Relaxed crystal structures

Y2Al3Si2 (C2/m), relaxed in PBE:
{"group": "C2/m", "cell": {"a": 10.194, "b": 4.05, "c": 6.627, "beta": 101}, "sites": [["Y", "4i", 0.38, 0, 0.6775], ["Al", "2a", 0, 0, 0], ["Al", "4i", 0.3059, 0, 0.1324], ["Si", "4i", 0.0927, 0, 0.6405]]}

YAl2 (Fd-3m), relaxed in PBE:
{"group": "Fd-3m", "origin": 2, "cell": {"a": 7.877}, "sites": [["Y", "8a", 0.125, 0.125, 0.125], ["Al", "16d", 0.5, 0.5, 0.5]]}

YSc5Al2 (Amm2), relaxed in PBE:
{"group": "Amm2", "cell": {"a": 5.094, "b": 6.393, "c": 11.146}, "sites": [["Y", "2a", 0, 0, 0.828], ["Sc", "4d", 0, 0.257, 0.0859], ["Al", "2a", 0, 0, 0.3358], ["Sc", "2b", 0.5, 0, 0.1747], ["Sc", "4e", 0.5, 0.2618, 0.9189], ["Al", "2b", 0.5, 0, 0.6633]]}
